Relaxed structures: Pm-3m SrZrO3(100) on Fm-3m RbF(100)

1 cell of SrZrO3(100) on 1 of RbF(100), with [001] along [011]; the film is strained by −4.5% and −4.5% in the plane and +2.5% along its normal. The learned potential PET-MAD placed the film on the substrate, for up to three pairs of terminations. DFT then relaxed up to 6 Å on each side of the interface, with the rest of the substrate held and the rest of the film rigid, and the same atoms of each slab alone.

The interface (7 F, 15 O, 7 Rb, 5 Sr and 5 Zr atoms), relaxed in r2SCAN+rVV10:
39
Lattice="3.9514 0 0 0 3.9514 0 0 0 51.84" pbc="T T F"
Rb 0 0.001 6.807
F 1.975 1.975 6.86
F 0.001 0.005 9.582
Rb 1.985 1.984 9.612
Rb 0 0 12.407
F 1.976 1.976 12.407
F 0 0 15.201
Rb 1.976 1.976 15.201
Rb 0 0 17.995
F 1.976 1.976 17.995
F 0.017 0.015 20.773
Rb 1.993 1.99 20.802
Rb 0.036 0.038 23.608
F 2.012 2.014 23.659
O 0.037 2.012 25.645
Zr 2.012 2.015 25.938
O 2.013 0.039 26.226
Sr 0.033 0.047 28
O 2.015 2.013 28.026
O 0.04 2.016 29.878
Zr 2.014 2.018 30.172
O 2.03 0.042 30.457
Sr 0.034 0.042 32.311
O 2.01 2.018 32.311
O 2.01 0.042 34.433
O 0.034 2.018 34.433
Zr 2.01 2.018 34.433
Sr 0.034 0.042 36.556
O 2.01 2.018 36.556
O 2.01 0.042 38.678
O 0.034 2.018 38.678
Zr 2.01 2.018 38.678
Sr 0.034 0.042 40.749
O 2.009 2.015 40.786
O 1.962 0.034 42.877
O 0.022 1.986 42.901
Zr 2.003 2.014 42.947
Sr 0.034 0.045 44.807
O 2.002 2.008 45.034

The strained slab of Pm-3m SrZrO3(100) alone (15 O, 5 Sr and 5 Zr atoms), relaxed in r2SCAN+rVV10:
25
Lattice="3.9514 0 0 0 3.9514 0 0 0 33.6" pbc="T T F"
O 2.007 0.047 7.024
Zr 2.007 2.021 7.485
O 0.031 2.026 7.863
Sr 0.031 0.05 9.534
O 2.006 2.013 9.554
O 2.006 0.038 11.405
Zr 2.007 2.017 11.703
O 0.031 2.001 11.996
Sr 0.031 0.044 13.84
O 2.007 2.02 13.84
O 2.007 0.044 15.962
O 0.031 2.02 15.962
Zr 2.007 2.02 15.962
Sr 0.031 0.044 18.085
O 2.007 2.02 18.085
O 2.007 0.044 20.207
O 0.031 2.02 20.207
Zr 2.007 2.02 20.207
Sr 0.031 0.044 22.278
O 2.006 2.018 22.315
O 1.959 0.037 24.406
O 0.019 1.988 24.43
Zr 2.001 2.016 24.476
Sr 0.031 0.047 26.336
O 1.999 2.01 26.563

The interface (7 F, 15 O, 7 Rb, 5 Sr and 5 Zr atoms), relaxed in r2SCAN+rVV10:
39
Lattice="3.9514 0 0 0 3.9514 0 0 0 53.76" pbc="T T F"
Rb 0 0.001 7.392
F 1.975 1.975 7.445
F 0.001 0.005 10.167
Rb 1.985 1.984 10.197
Rb 0 0 12.992
F 1.976 1.976 12.992
F 0 0 15.786
Rb 1.976 1.976 15.786
Rb 0 0 18.58
F 1.976 1.976 18.58
F 3.95 3.905 21.34
Rb 1.978 1.926 21.413
Rb 0.018 3.828 24.175
F 1.997 1.858 24.427
O 0.053 3.84 26.818
Sr 1.997 1.837 26.989
O 2.033 3.732 28.804
Zr 0.045 3.817 28.933
O 0.131 1.829 29.129
Sr 2.003 1.864 31.125
O 0.028 3.817 31.086
O 0.03 1.85 33.199
Zr 0.03 3.826 33.199
O 2.006 3.826 33.199
Sr 2.006 1.85 35.321
O 0.03 3.826 35.321
O 0.03 1.85 37.444
Zr 0.03 3.826 37.444
O 2.006 3.826 37.444
Sr 2.006 1.85 39.567
O 0.03 3.826 39.567
O 0.076 1.849 41.417
Zr 0.036 3.826 41.704
O 2.018 3.821 41.985
O 0.047 3.825 43.842
Sr 1.988 1.852 43.862
O 0.013 1.852 45.542
Zr 0.023 3.827 45.916
O 1.996 3.826 46.368

The strained slab of Pm-3m SrZrO3(100) alone (15 O, 5 Sr and 5 Zr atoms), relaxed in r2SCAN+rVV10:
25
Lattice="3.9514 0 0 0 3.9514 0 0 0 33.6" pbc="T T F"
O 0.071 3.792 7.035
Sr 1.998 1.843 7.246
O 2.04 3.672 9.071
Zr 0.051 3.801 9.126
O 0.14 1.806 9.283
Sr 2.007 1.876 11.335
O 0.042 3.796 11.288
O 0.038 1.847 13.397
Zr 0.038 3.822 13.397
O 2.013 3.822 13.397
Sr 2.013 1.847 15.519
O 0.038 3.822 15.519
O 0.038 1.847 17.642
Zr 0.038 3.822 17.642
O 2.013 3.822 17.642
Sr 2.013 1.847 19.764
O 0.038 3.822 19.764
O 0.084 1.846 21.615
Zr 0.044 3.822 21.901
O 2.026 3.817 22.183
O 0.055 3.821 24.04
Sr 1.996 1.848 24.06
O 0.021 1.849 25.74
Zr 0.03 3.823 26.114
O 2.004 3.823 26.565
